Relaxed structures: Pnma GeS(100) on P42/mnm SnO2(110)

4 cells of GeS(100) on 3 of SnO2(110), with [010] along [1-11]; the film is strained by +4.3% and −2.5% in the plane and −0.4% along its normal. The learned potential PET-MAD placed the film on the substrate, for up to three pairs of terminations. DFT then relaxed up to 6 Å on each side of the interface, with the rest of the substrate held and the rest of the film rigid, and the same atoms of each slab alone.

The strained slab of Pnma GeS(100) alone (40 Ge and 40 S atoms), relaxed in r2SCAN+rVV10:
80
Lattice="3.2048 6.7203 0 -6.4097 6.7203 0 0 0 38.4" pbc="T T F"
Ge -0.565 2.391 7.348
Ge 1.038 5.752 7.347
Ge -2.966 7.431 7.35
Ge -1.365 10.792 7.348
S -2.33 5.092 7.627
S -6.336 6.773 7.626
S -0.727 8.454 7.628
S -4.735 10.134 7.629
S -1.115 2.573 9.674
S 0.489 5.933 9.673
S -3.517 7.612 9.675
S -1.915 10.973 9.674
Ge -1.757 4.904 9.96
Ge -5.763 6.585 9.961
Ge -0.155 8.265 9.962
Ge -4.16 9.944 9.962
Ge 0.547 1.986 12.639
Ge -3.459 3.666 12.639
Ge 2.149 5.346 12.639
Ge -1.857 7.026 12.639
S -0.094 4.315 12.925
S -4.1 5.995 12.925
S 1.508 7.675 12.925
S -2.498 9.355 12.925
S -2.903 3.464 14.994
S -1.301 6.824 14.994
S -5.307 8.504 14.994
S -3.704 11.864 14.994
Ge -0.666 4.498 15.28
Ge -4.672 6.178 15.28
Ge 0.936 7.858 15.28
Ge -3.07 9.538 15.28
Ge -0.453 2.449 17.873
Ge 1.15 5.809 17.873
Ge -2.857 7.489 17.873
Ge -1.254 10.849 17.873
S -2.221 5.168 18.169
S -6.227 6.848 18.169
S -0.619 8.528 18.169
S -4.625 10.208 18.169
S -1.025 2.638 20.221
S 0.577 5.998 20.221
S -3.429 7.678 20.221
S -1.826 11.038 20.221
Ge -1.663 4.963 20.52
Ge -5.669 6.643 20.52
Ge -0.06 8.323 20.52
Ge -4.066 10.004 20.52
Ge 0.547 1.986 23.116
Ge -3.459 3.666 23.116
Ge 2.149 5.346 23.116
Ge -1.857 7.026 23.116
S -0.094 4.315 23.402
S -4.1 5.995 23.402
S 1.508 7.675 23.402
S -2.498 9.355 23.402
S -2.903 3.464 25.471
S -1.301 6.824 25.471
S -5.307 8.504 25.471
S -3.704 11.864 25.471
Ge -0.666 4.498 25.757
Ge -4.672 6.178 25.757
Ge 0.936 7.858 25.757
Ge -3.07 9.538 25.757
Ge -0.584 2.374 28.462
Ge 1.019 5.734 28.462
Ge -2.987 7.414 28.462
Ge -1.385 10.774 28.462
S -2.341 5.089 28.758
S -6.346 6.769 28.758
S -0.738 8.449 28.758
S -4.744 10.129 28.758
S -1.152 2.572 30.786
S 0.45 5.932 30.786
S -3.556 7.612 30.786
S -1.953 10.972 30.786
Ge -1.794 4.909 31.085
Ge -5.8 6.589 31.085
Ge -0.192 8.269 31.085
Ge -4.198 9.949 31.085
